Relaxed structures from a DFT study of SiI2OC(CH3)(CHC(CH3)(O)) adsorbed on Ru/Si-terminated CsCl-type RuSi(110)

They can include metastable forms and reference structures, such as a clean host or a free molecule. Learned potentials proposed many of the starting structures, and made any amorphous part.

A slab (C5H7I2O2Ru56Si57), relaxed in rev-vdW-DF2 with the first 56 atoms held:
129
Lattice="14.3579 0 0 -4.786 11.8446 0 0 0 25" pbc="T T F"
Si 3.59 0 6
Si 10.768 0 6
Ru 1.196 0.846 6
Ru 8.375 0.846 6
Si 5.982 1.692 6
Si 13.161 1.692 6
Ru 3.59 2.538 6
Ru 10.768 2.538 6
Si 1.196 3.384 6
Si 8.375 3.384 6
Ru -1.196 4.23 6
Ru 5.982 4.23 6
Si 3.59 5.076 6
Si 10.768 5.076 6
Ru 1.196 5.922 6
Ru 8.375 5.922 6
Si -1.196 6.768 6
Si 5.982 6.768 6
Ru 3.59 7.614 6
Ru 10.768 7.614 6
Si 1.197 8.46 6
Si 8.375 8.46 6
Ru -1.196 9.306 6
Ru 5.982 9.306 6
Si -3.59 10.152 6
Si 3.59 10.152 6
Ru 1.197 10.999 6
Ru 8.375 10.999 6
Si 0 0 8.072
Si 7.179 0 8.072
Ru 4.786 0.846 8.072
Ru 11.965 0.846 8.072
Si 2.393 1.692 8.072
Si 9.572 1.692 8.072
Ru 0 2.538 8.072
Ru 7.179 2.538 8.072
Si 4.786 3.384 8.072
Si 11.965 3.384 8.072
Ru 2.393 4.23 8.072
Ru 9.572 4.23 8.072
Si 0 5.076 8.072
Si 7.179 5.076 8.072
Ru -2.393 5.922 8.072
Ru 4.786 5.922 8.072
Si 2.393 6.768 8.072
Si 9.572 6.768 8.072
Ru 0 7.614 8.072
Ru 7.179 7.614 8.072
Si -2.393 8.46 8.072
Si 4.786 8.46 8.072
Ru 2.393 9.306 8.072
Ru 9.572 9.306 8.072
Si 0 10.152 8.072
Si 7.179 10.152 8.072
Ru -2.393 10.999 8.072
Ru 4.786 10.999 8.072
Ru 1.232 0.814 10.106
Ru 8.369 0.835 10.086
Ru 3.592 2.54 10.084
Ru 10.76 2.533 10.085
Ru 5.988 4.244 10.085
Ru -1.237 4.261 10.091
Ru 8.393 5.929 10.088
Ru 1.208 5.967 10.07
Ru 3.608 7.634 10.086
Ru 10.77 7.602 10.128
Ru -1.194 9.306 10.108
Ru 6 9.311 10.09
Ru 1.189 10.989 10.088
Ru 8.401 10.974 10.107
Si 3.617 0.021 10.172
Si 10.761 0.002 10.186
Si 5.981 1.696 10.186
Si 13.157 1.69 10.17
Si 1.187 3.411 10.191
Si 8.368 3.379 10.177
Si 3.581 5.082 10.176
Si 10.756 5.065 10.212
Si 5.977 6.761 10.183
Si 8.356 8.446 10.204
Si 1.22 8.46 10.194
Si -3.614 10.153 10.197
Si 3.593 10.153 10.181
Si -1.176 6.727 10.261
Ru 4.795 0.85 12.124
Ru 11.964 0.843 12.116
Ru -0.018 2.548 12.092
Ru 7.175 2.539 12.118
Ru 2.401 4.227 12.126
Ru 9.543 4.194 12.128
Ru 4.756 5.922 12.123
Ru 7.154 7.573 12.128
Si -2.413 8.467 12.088
Ru 2.408 9.315 12.128
Ru 4.779 10.99 12.125
Si 11.959 3.386 12.218
Si 9.543 6.716 12.246
Ru -0.041 7.628 12.237
Ru 9.539 9.304 12.21
Si 0.03 10.154 12.217
Si 7.138 10.158 12.238
Ru -2.386 10.972 12.204
Si 0.003 0.05 12.263
Si 7.199 0.021 12.313
Si 2.376 1.693 12.264
Si 9.557 1.662 12.311
Si 4.792 3.397 12.311
Si 7.13 5.049 12.323
Ru -2.387 5.96 12.297
Si 2.347 6.745 12.282
Si 4.776 8.446 12.3
Si 0.103 5.02 12.713
O -0.304 4.841 14.394
C -0.688 7.767 14.388
Si -2.17 10.283 14.433
C -1.782 6.727 14.456
C -1.554 5.35 14.607
H -2.727 7.09 14.875
O -1.246 8.997 14.884
I 9.7 9.348 14.994
H 11.924 3.432 15.076
H 1.056 6.616 15.085
H 1.196 8.389 15.231
C 0.511 7.535 15.314
C 11.912 4.471 15.432
H 10.88 4.844 15.452
I 3.036 0.041 16.285
H 0.149 7.483 16.357
H 12.31 4.468 16.463

A slab (C5H7I2O2Ru56Si57), relaxed in rev-vdW-DF2 with the first 56 atoms held:
129
Lattice="14.3579 0 0 -4.786 11.8446 0 0 0 25" pbc="T T F"
Si 3.59 0 6
Si 10.768 0 6
Ru 1.196 0.846 6
Ru 8.375 0.846 6
Si 5.982 1.692 6
Si 13.161 1.692 6
Ru 3.59 2.538 6
Ru 10.768 2.538 6
Si 1.196 3.384 6
Si 8.375 3.384 6
Ru -1.196 4.23 6
Ru 5.982 4.23 6
Si 3.59 5.076 6
Si 10.768 5.076 6
Ru 1.196 5.922 6
Ru 8.375 5.922 6
Si -1.196 6.768 6
Si 5.982 6.768 6
Ru 3.59 7.614 6
Ru 10.768 7.614 6
Si 1.197 8.46 6
Si 8.375 8.46 6
Ru -1.196 9.306 6
Ru 5.982 9.306 6
Si -3.59 10.152 6
Si 3.59 10.152 6
Ru 1.197 10.999 6
Ru 8.375 10.999 6
Si 0 0 8.072
Si 7.179 0 8.072
Ru 4.786 0.846 8.072
Ru 11.965 0.846 8.072
Si 2.393 1.692 8.072
Si 9.572 1.692 8.072
Ru 0 2.538 8.072
Ru 7.179 2.538 8.072
Si 4.786 3.384 8.072
Si 11.965 3.384 8.072
Ru 2.393 4.23 8.072
Ru 9.572 4.23 8.072
Si 0 5.076 8.072
Si 7.179 5.076 8.072
Ru -2.393 5.922 8.072
Ru 4.786 5.922 8.072
Si 2.393 6.768 8.072
Si 9.572 6.768 8.072
Ru 0 7.614 8.072
Ru 7.179 7.614 8.072
Si -2.393 8.46 8.072
Si 4.786 8.46 8.072
Ru 2.393 9.306 8.072
Ru 9.572 9.306 8.072
Si 0 10.152 8.072
Si 7.179 10.152 8.072
Ru -2.393 10.999 8.072
Ru 4.786 10.999 8.072
Ru 1.211 0.852 10.083
Ru 8.356 0.884 10.117
Ru 3.59 2.538 10.128
Ru 10.769 2.544 10.087
Ru -1.189 4.229 10.087
Ru 5.971 4.25 10.145
Ru 1.214 5.894 10.107
Ru 8.366 5.918 10.079
Ru 3.628 7.55 10.149
Ru 10.766 7.605 10.086
Ru -1.193 9.302 10.084
Ru 5.97 9.299 10.08
Ru 1.169 11.038 10.11
Ru 8.373 11.01 10.082
Si 10.769 0.002 10.187
Si 5.972 1.673 10.213
Si 13.159 1.69 10.175
Si 1.183 3.376 10.201
Si 8.412 3.399 10.174
Si 3.585 5.071 10.223
Si 10.773 5.08 10.178
Si -1.199 6.768 10.187
Si 5.994 6.785 10.2
Si 1.187 8.46 10.182
Si 8.379 8.468 10.168
Si -3.597 10.147 10.174
Si 3.593 10.165 10.18
Si -1.211 11.826 10.203
Ru 11.955 0.863 12.125
Ru -0.025 2.508 12.125
Si 4.778 3.379 12.142
Ru 9.584 4.258 12.121
Ru 11.961 5.915 12.124
Ru -0.006 7.605 12.126
Ru 7.21 7.641 12.112
Ru 2.393 9.326 12.098
Ru 9.561 9.311 12.113
Ru -2.425 10.958 12.12
Ru 4.812 10.987 12.123
Ru 4.756 0.844 12.225
Si 2.329 1.639 12.218
Ru 7.175 2.538 12.231
Ru 2.403 4.231 12.208
Si -0.041 5.063 12.237
Si 7.211 5.093 12.168
Si 2.376 6.818 12.217
Si -0.01 10.113 12.247
Si 9.576 1.695 12.284
Si 11.956 3.381 12.31
Si 9.616 6.809 12.329
Si -2.42 8.43 12.319
Si 4.794 8.482 12.252
Si 7.212 10.185 12.317
Si 2.443 11.835 12.264
Si 9.536 11.818 12.344
Ru 4.812 5.882 12.382
O 2.412 4.361 14.374
Si 6.614 2.835 14.48
C 4.199 5.997 14.488
C 5.517 5.411 14.566
H 6.61 7.265 14.843
O 5.545 4.074 14.944
H 7.632 5.804 14.931
H 4.154 7.024 14.871
I 4.883 0.919 15.03
C 3.104 5.15 15.038
C 6.643 6.216 15.174
H 6.534 6.18 16.273
I 8.274 2.714 16.352
C 2.871 5.244 16.514
H 2.049 4.587 16.818
H 2.646 6.286 16.791
H 3.795 4.96 17.044

A slab (C5H7I2O2Ru56Si57), relaxed in rev-vdW-DF2 with the first 56 atoms held:
129
Lattice="14.3579 0 0 -4.786 11.8446 0 0 0 25" pbc="T T F"
Si 3.59 0 6
Si 10.768 0 6
Ru 1.196 0.846 6
Ru 8.375 0.846 6
Si 5.982 1.692 6
Si 13.161 1.692 6
Ru 3.59 2.538 6
Ru 10.768 2.538 6
Si 1.196 3.384 6
Si 8.375 3.384 6
Ru -1.196 4.23 6
Ru 5.982 4.23 6
Si 3.59 5.076 6
Si 10.768 5.076 6
Ru 1.196 5.922 6
Ru 8.375 5.922 6
Si -1.196 6.768 6
Si 5.982 6.768 6
Ru 3.59 7.614 6
Ru 10.768 7.614 6
Si 1.197 8.46 6
Si 8.375 8.46 6
Ru -1.196 9.306 6
Ru 5.982 9.306 6
Si -3.59 10.152 6
Si 3.59 10.152 6
Ru 1.197 10.999 6
Ru 8.375 10.999 6
Si 0 0 8.072
Si 7.179 0 8.072
Ru 4.786 0.846 8.072
Ru 11.965 0.846 8.072
Si 2.393 1.692 8.072
Si 9.572 1.692 8.072
Ru 0 2.538 8.072
Ru 7.179 2.538 8.072
Si 4.786 3.384 8.072
Si 11.965 3.384 8.072
Ru 2.393 4.23 8.072
Ru 9.572 4.23 8.072
Si 0 5.076 8.072
Si 7.179 5.076 8.072
Ru -2.393 5.922 8.072
Ru 4.786 5.922 8.072
Si 2.393 6.768 8.072
Si 9.572 6.768 8.072
Ru 0 7.614 8.072
Ru 7.179 7.614 8.072
Si -2.393 8.46 8.072
Si 4.786 8.46 8.072
Ru 2.393 9.306 8.072
Ru 9.572 9.306 8.072
Si 0 10.152 8.072
Si 7.179 10.152 8.072
Ru -2.393 10.999 8.072
Ru 4.786 10.999 8.072
Ru 1.218 0.835 10.084
Ru 8.362 0.83 10.091
Ru 3.621 2.506 10.118
Ru 10.754 2.527 10.088
Ru 5.984 4.238 10.093
Ru -1.245 4.259 10.09
Ru 8.388 5.932 10.093
Ru 1.207 5.963 10.063
Ru 3.615 7.626 10.08
Ru 10.766 7.602 10.129
Ru -1.181 9.287 10.1
Ru 5.999 9.318 10.096
Ru 1.167 11.029 10.116
Ru 8.402 10.971 10.111
Si 3.613 0.023 10.176
Si 10.757 0.003 10.191
Si 5.983 1.697 10.227
Si 13.155 1.693 10.166
Si 1.18 3.414 10.188
Si 8.367 3.381 10.172
Si 3.585 5.088 10.174
Si 10.754 5.065 10.215
Si 5.983 6.764 10.187
Si 1.227 8.448 10.187
Si 8.361 8.45 10.22
Si -3.628 10.144 10.163
Si 3.603 10.151 10.178
Si -1.175 6.721 10.259
Ru 11.974 0.842 12.115
Ru -0.029 2.557 12.092
Ru 7.196 2.552 12.128
Ru 2.404 4.233 12.114
Ru 9.543 4.196 12.128
Ru 4.763 5.925 12.128
Ru 7.156 7.586 12.138
Si -2.412 8.46 12.079
Ru 2.422 9.312 12.112
Ru -2.398 10.979 12.12
Ru 4.778 10.993 12.135
Si 0.007 0.055 12.249
Si 2.339 1.711 12.225
Si 11.951 3.392 12.222
Ru -0.03 7.607 12.238
Ru 9.561 9.315 12.235
Si 0.049 10.112 12.158
Si 7.143 10.157 12.247
Si 7.204 0.014 12.282
Ru 4.761 0.826 12.261
Si 9.583 1.669 12.316
Si 4.796 3.405 12.278
Si 7.142 5.066 12.341
Ru -2.391 5.968 12.304
Si 2.353 6.746 12.287
Si 9.54 6.72 12.266
Si 4.778 8.447 12.314
Si 0.115 5.02 12.731
Si -2.002 10.319 14.291
O -0.307 4.841 14.407
C -0.633 7.76 14.376
C -1.752 6.749 14.47
C -1.55 5.37 14.619
H -2.689 7.135 14.886
O -1.181 9.028 14.859
I 4.405 0.48 15.112
H 11.891 3.467 15.077
H 1.074 6.592 15.118
I 9.837 9.568 15.07
H 1.254 8.364 15.222
C 0.548 7.529 15.321
C 11.902 4.504 15.442
H 10.878 4.897 15.467
H 0.177 7.508 16.363
H 12.303 4.483 16.471

A slab (C5H7I2O2Ru56Si57), relaxed in rev-vdW-DF2 with the first 56 atoms held:
129
Lattice="14.3579 0 0 -4.786 11.8446 0 0 0 25" pbc="T T F"
Si 3.59 0 6
Si 10.768 0 6
Ru 1.196 0.846 6
Ru 8.375 0.846 6
Si 5.982 1.692 6
Si 13.161 1.692 6
Ru 3.59 2.538 6
Ru 10.768 2.538 6
Si 1.196 3.384 6
Si 8.375 3.384 6
Ru -1.196 4.23 6
Ru 5.982 4.23 6
Si 3.59 5.076 6
Si 10.768 5.076 6
Ru 1.196 5.922 6
Ru 8.375 5.922 6
Si -1.196 6.768 6
Si 5.982 6.768 6
Ru 3.59 7.614 6
Ru 10.768 7.614 6
Si 1.197 8.46 6
Si 8.375 8.46 6
Ru -1.196 9.306 6
Ru 5.982 9.306 6
Si -3.59 10.152 6
Si 3.59 10.152 6
Ru 1.197 10.999 6
Ru 8.375 10.999 6
Si 0 0 8.072
Si 7.179 0 8.072
Ru 4.786 0.846 8.072
Ru 11.965 0.846 8.072
Si 2.393 1.692 8.072
Si 9.572 1.692 8.072
Ru 0 2.538 8.072
Ru 7.179 2.538 8.072
Si 4.786 3.384 8.072
Si 11.965 3.384 8.072
Ru 2.393 4.23 8.072
Ru 9.572 4.23 8.072
Si 0 5.076 8.072
Si 7.179 5.076 8.072
Ru -2.393 5.922 8.072
Ru 4.786 5.922 8.072
Si 2.393 6.768 8.072
Si 9.572 6.768 8.072
Ru 0 7.614 8.072
Ru 7.179 7.614 8.072
Si -2.393 8.46 8.072
Si 4.786 8.46 8.072
Ru 2.393 9.306 8.072
Ru 9.572 9.306 8.072
Si 0 10.152 8.072
Si 7.179 10.152 8.072
Ru -2.393 10.999 8.072
Ru 4.786 10.999 8.072
Ru 8.403 0.814 10.115
Ru 1.172 0.878 10.102
Ru 3.578 2.526 10.087
Ru 10.797 2.504 10.127
Ru -1.173 4.201 10.111
Ru 5.979 4.219 10.081
Ru 1.192 5.928 10.089
Ru 8.382 5.925 10.074
Ru 3.597 7.616 10.085
Ru 10.745 7.655 10.128
Ru -1.195 9.305 10.086
Ru 5.96 9.338 10.097
Ru 1.199 11.007 10.087
Ru 8.375 10.999 10.131
Si 5.985 1.694 10.185
Si 13.18 1.72 10.199
Si 1.201 3.397 10.206
Si 8.373 3.387 10.184
Si 3.593 5.077 10.172
Si 10.765 5.076 10.186
Si -1.2 6.771 10.188
Si 5.98 6.751 10.166
Si 8.378 8.445 10.204
Si 1.189 8.459 10.177
Si -3.577 10.147 10.207
Si 3.573 10.144 10.198
Si -1.182 11.843 10.171
Si 5.962 11.838 10.2
Si 0.042 0.007 12.138
Ru 4.793 0.85 12.13
Ru 7.192 2.531 12.119
Ru 2.422 4.256 12.116
Ru 9.546 4.255 12.122
Ru 4.796 5.905 12.12
Ru 11.965 5.905 12.117
Ru -0.006 7.624 12.131
Ru 7.134 7.594 12.104
Ru 2.366 9.283 12.117
Si 7.151 10.092 12.124
Ru -2.366 11.034 12.113
Si 7.151 0 12.247
Ru 11.972 0.832 12.234
Si 2.444 1.708 12.234
Ru 0.007 2.551 12.23
Si 0.005 5.115 12.242
Ru 9.575 9.304 12.237
Ru 4.772 10.983 12.221
Si 9.578 1.729 12.265
Si 4.817 3.387 12.299
Si 11.91 3.387 12.284
Si 7.156 5.058 12.335
Si 2.401 6.771 12.318
Si 9.561 6.755 12.275
Si 4.743 8.402 12.268
Si -2.372 8.452 12.277
Si -0.003 10.159 12.323
O -0.124 2.197 14.393
Si 12.162 0.262 14.474
H 1.639 4.112 14.721
I 9.108 9.991 14.956
I 5.035 10.937 15.023
H 2.584 2.681 15.157
C 0.488 2.463 15.463
C 1.726 3.304 15.467
O 12.287 1.035 15.966
H 1.941 3.723 16.457
C 0.016 1.931 16.714
C 13.199 1.264 16.921
H 0.638 2.108 17.591
H 7.842 11.523 18.222
C 12.769 0.771 18.262
H 11.793 1.208 18.523
H 13.5 1.012 19.041
